Relaxed structures: Fm-3m Fe3Al(100) on Fm-3m Cu(100)

2 cells of Fe3Al(100) on 5 of Cu(100), with [010] along [01-3]; the film is strained by −1.9% and −1.9% in the plane and +2.1% along its normal. The learned potential PET-MAD placed the film on the substrate, for up to three pairs of terminations. DFT then relaxed up to 6 Å on each side of the interface, with the rest of the substrate held and the rest of the film rigid, and the same atoms of each slab alone.

The interface (8 Al, 35 Cu and 24 Fe atoms), relaxed in r2SCAN+rVV10:
67
Lattice="2.5239 5.0479 0 -5.0479 2.5239 0 0 0 35.84" pbc="T T F"
Cu -2.524 2.523 6.537
Cu 0 2.523 6.537
Cu -2.524 5.047 6.537
Cu 0 5.047 6.537
Cu -2.524 7.57 6.537
Cu -1.263 1.261 8.255
Cu -3.787 3.784 8.255
Cu -1.263 3.784 8.255
Cu 1.261 3.784 8.255
Cu -1.263 6.308 8.255
Cu 0.001 0.001 10.032
Cu -2.523 2.525 10.032
Cu 0.001 2.525 10.032
Cu -2.523 5.049 10.032
Cu 0.001 5.049 10.032
Cu -1.262 1.262 11.786
Cu -3.786 3.786 11.786
Cu -1.262 3.786 11.786
Cu 1.262 3.786 11.786
Cu -1.262 6.31 11.786
Cu -5.022 2.526 13.565
Cu -2.529 2.496 13.565
Cu -0.007 2.519 13.602
Cu -2.521 5.075 13.56
Cu -0.025 5.053 13.561
Cu -1.317 1.184 15.331
Cu -3.713 3.747 15.309
Cu -1.337 3.827 15.297
Cu 1.301 3.855 15.291
Cu -1.258 6.326 15.559
Cu 0.005 2.52 16.714
Cu -0.52 4.697 17.404
Cu -2.873 5.611 17.431
Cu -4.42 2.904 17.5
Cu -2.083 1.917 17.569
Fe 0.078 2.571 19.087
Fe -2.458 3.829 19.088
Fe 1.28 4.973 19.084
Fe -1.264 6.243 19.198
Fe -1.854 1.882 20.69
Al -4.388 3.157 20.682
Al -0.582 4.393 20.758
Fe -3.122 5.661 20.764
Fe 0.029 2.49 22.222
Fe -2.499 3.755 22.219
Fe 1.312 5.055 22.225
Fe -1.218 6.319 22.213
Al -1.857 1.881 23.746
Fe -4.38 3.144 23.739
Fe -0.595 4.405 23.72
Al -3.119 5.667 23.728
Fe 0.036 2.512 25.275
Fe -2.488 3.774 25.275
Fe 1.298 5.036 25.275
Fe -1.226 6.298 25.275
Fe -1.857 1.881 26.744
Al -4.381 3.143 26.744
Al -0.595 4.405 26.744
Fe -3.119 5.667 26.744
Fe 0.036 2.512 28.213
Fe -2.488 3.774 28.213
Fe 1.298 5.036 28.213
Fe -1.226 6.298 28.213
Al -1.857 1.881 29.683
Fe -4.381 3.143 29.683
Fe -0.595 4.405 29.683
Al -3.119 5.667 29.683

The strained slab of Fm-3m Fe3Al(100) alone (8 Al and 24 Fe atoms), relaxed in r2SCAN+rVV10:
32
Lattice="2.5239 5.0479 0 -5.0479 2.5239 0 0 0 24" pbc="T T F"
Fe 0.057 2.549 6.606
Fe -2.504 3.734 6.605
Fe 1.244 5.11 6.606
Fe -1.319 6.297 6.605
Fe -1.894 1.895 8.169
Al -4.415 3.159 8.178
Al -0.633 4.423 8.178
Fe -3.157 5.681 8.169
Fe -0.002 2.527 9.688
Fe -2.524 3.79 9.69
Fe 1.262 5.05 9.688
Fe -1.262 6.314 9.69
Al -1.894 1.896 11.205
Fe -4.418 3.158 11.198
Fe -0.631 4.42 11.198
Al -3.156 5.682 11.205
Fe -0.001 2.527 12.735
Fe -2.525 3.789 12.735
Fe 1.261 5.051 12.735
Fe -1.263 6.313 12.735
Fe -1.894 1.896 14.204
Al -4.418 3.158 14.204
Al -0.632 4.42 14.204
Fe -3.156 5.682 14.204
Fe -0.001 2.527 15.673
Fe -2.525 3.789 15.673
Fe 1.261 5.051 15.673
Fe -1.263 6.313 15.673
Al -1.894 1.896 17.142
Fe -4.418 3.158 17.142
Fe -0.632 4.42 17.142
Al -3.156 5.682 17.142

The interface (8 Al, 35 Cu and 24 Fe atoms), relaxed in r2SCAN+rVV10:
67
Lattice="2.5239 5.0479 0 -5.0479 2.5239 0 0 0 36" pbc="T T F"
Cu -2.524 2.523 6.549
Cu 0 2.523 6.549
Cu -2.524 5.047 6.549
Cu 0 5.047 6.549
Cu -2.524 7.57 6.549
Cu -1.263 1.261 8.267
Cu -3.787 3.784 8.267
Cu -1.263 3.784 8.267
Cu 1.261 3.784 8.267
Cu -1.263 6.308 8.267
Cu 0.001 0.001 10.044
Cu -2.523 2.525 10.044
Cu 0.001 2.525 10.044
Cu -2.523 5.049 10.044
Cu 0.001 5.049 10.044
Cu -1.262 1.262 11.798
Cu -3.786 3.786 11.798
Cu -1.262 3.786 11.798
Cu 1.262 3.786 11.798
Cu -1.262 6.31 11.798
Cu -0.001 0.001 13.59
Cu -2.53 2.538 13.56
Cu -0.013 2.519 13.561
Cu 0.004 5.035 13.563
Cu -2.51 5.053 13.562
Cu -1.307 1.282 15.323
Cu 1.248 3.742 15.322
Cu -3.771 3.828 15.326
Cu -1.22 6.3 15.325
Cu -1.265 3.784 15.364
Cu -0.009 0.005 16.916
Cu 0.078 4.945 17.142
Cu -0.101 2.442 17.159
Cu -2.616 2.635 17.176
Cu -2.412 5.136 17.157
Al -3.761 5.011 19.142
Al 0.043 6.283 19.142
Fe -1.23 3.767 19.172
Fe -2.489 7.535 19.282
Fe -0.595 1.877 20.637
Fe -3.108 3.121 20.634
Fe 0.65 4.39 20.635
Fe -1.864 5.636 20.633
Al -1.23 3.758 22.132
Fe -3.754 5.018 22.128
Fe 0.032 6.28 22.128
Al -2.492 7.542 22.12
Fe -0.597 1.862 23.661
Fe -3.124 3.123 23.661
Fe 0.664 4.39 23.661
Fe -1.864 5.651 23.662
Fe -1.23 3.757 25.206
Al -3.754 5.019 25.206
Al 0.032 6.281 25.206
Fe -2.492 7.543 25.206
Fe -0.599 1.864 26.675
Fe -3.123 3.126 26.675
Fe 0.663 4.388 26.675
Fe -1.861 5.65 26.675
Al -1.23 3.757 28.144
Fe -3.754 5.019 28.144
Fe 0.032 6.281 28.144
Al -2.492 7.543 28.144
Fe -0.599 1.864 29.613
Fe -3.123 3.126 29.613
Fe 0.663 4.388 29.613
Fe -1.861 5.65 29.613

The strained slab of Fm-3m Fe3Al(100) alone (8 Al and 24 Fe atoms), relaxed in r2SCAN+rVV10:
32
Lattice="2.5239 5.0479 0 -5.0479 2.5239 0 0 0 24" pbc="T T F"
Al -3.755 5.02 6.775
Al 0.031 6.282 6.775
Fe -1.23 3.758 6.894
Fe -2.492 7.543 6.894
Fe -0.6 1.865 8.217
Fe -3.124 3.127 8.217
Fe 0.662 4.389 8.217
Fe -1.862 5.651 8.217
Al -1.231 3.758 9.708
Fe -3.755 5.02 9.715
Fe 0.031 6.282 9.715
Al -2.493 7.544 9.708
Fe -0.6 1.865 11.22
Fe -3.124 3.127 11.22
Fe 0.662 4.389 11.22
Fe -1.862 5.651 11.22
Fe -1.231 3.758 12.735
Al -3.755 5.02 12.735
Al 0.031 6.282 12.735
Fe -2.493 7.544 12.735
Fe -0.6 1.865 14.204
Fe -3.124 3.127 14.204
Fe 0.662 4.389 14.204
Fe -1.862 5.651 14.204
Al -1.231 3.758 15.673
Fe -3.755 5.02 15.673
Fe 0.031 6.282 15.673
Al -2.493 7.544 15.673
Fe -0.6 1.865 17.142
Fe -3.124 3.127 17.142
Fe 0.662 4.389 17.142
Fe -1.862 5.651 17.142
